Relaxed crystal structures

Zr5Co (Cmcm), relaxed in r2SCAN:
{"group": "Cmcm", "cell": {"a": 6.048, "b": 8.734, "c": 9.538}, "sites": [["Zr", "4a", 0, 0, 0], ["Zr", "8f", 0, 0.3468, 0.0603], ["Zr", "8g", 0.2392, 0.6233, 0.25], ["Co", "4c", 0, 0.8705, 0.25]]}

Ti5Rh (Cmcm), relaxed in r2SCAN:
{"group": "Cmcm", "cell": {"a": 5.421, "b": 8.488, "c": 8.744}, "sites": [["Ti", "4a", 0, 0, 0], ["Ti", "8f", 0, 0.34, 0.0615], ["Ti", "8g", 0.239, 0.5992, 0.25], ["Rh", "4c", 0, 0.8458, 0.25]]}

Zr5Rh (Cmcm), relaxed in r2SCAN:
{"group": "Cmcm", "cell": {"a": 6.031, "b": 9.004, "c": 9.61}, "sites": [["Zr", "4a", 0, 0, 0], ["Zr", "8f", 0, 0.3436, 0.0613], ["Zr", "8g", 0.2394, 0.613, 0.25], ["Rh", "4c", 0, 0.8596, 0.25]]}

Hf5Co (Cmcm), relaxed in r2SCAN:
{"group": "Cmcm", "cell": {"a": 5.917, "b": 8.665, "c": 9.354}, "sites": [["Hf", "4a", 0, 0, 0], ["Hf", "8f", 0, 0.3454, 0.0608], ["Hf", "8g", 0.2388, 0.6167, 0.25], ["Co", "4c", 0, 0.8641, 0.25]]}

Zr5Co (Cmcm), no spin, relaxed in r2SCAN:
{"group": "Cmcm", "cell": {"a": 6.059, "b": 8.678, "c": 9.533}, "sites": [["Zr", "4a", 0, 0, 0], ["Zr", "8f", 0, 0.3474, 0.0601], ["Zr", "8g", 0.2395, 0.625, 0.25], ["Co", "4c", 0, 0.8714, 0.25]]}

Zr (P6/mmm), no spin, relaxed in r2SCAN:
{"group": "P6/mmm", "cell": {"a": 5.039, "c": 3.157}, "sites": [["Zr", "1a", 0, 0, 0], ["Zr", "2d", "1/3", "2/3", 0.5]]}
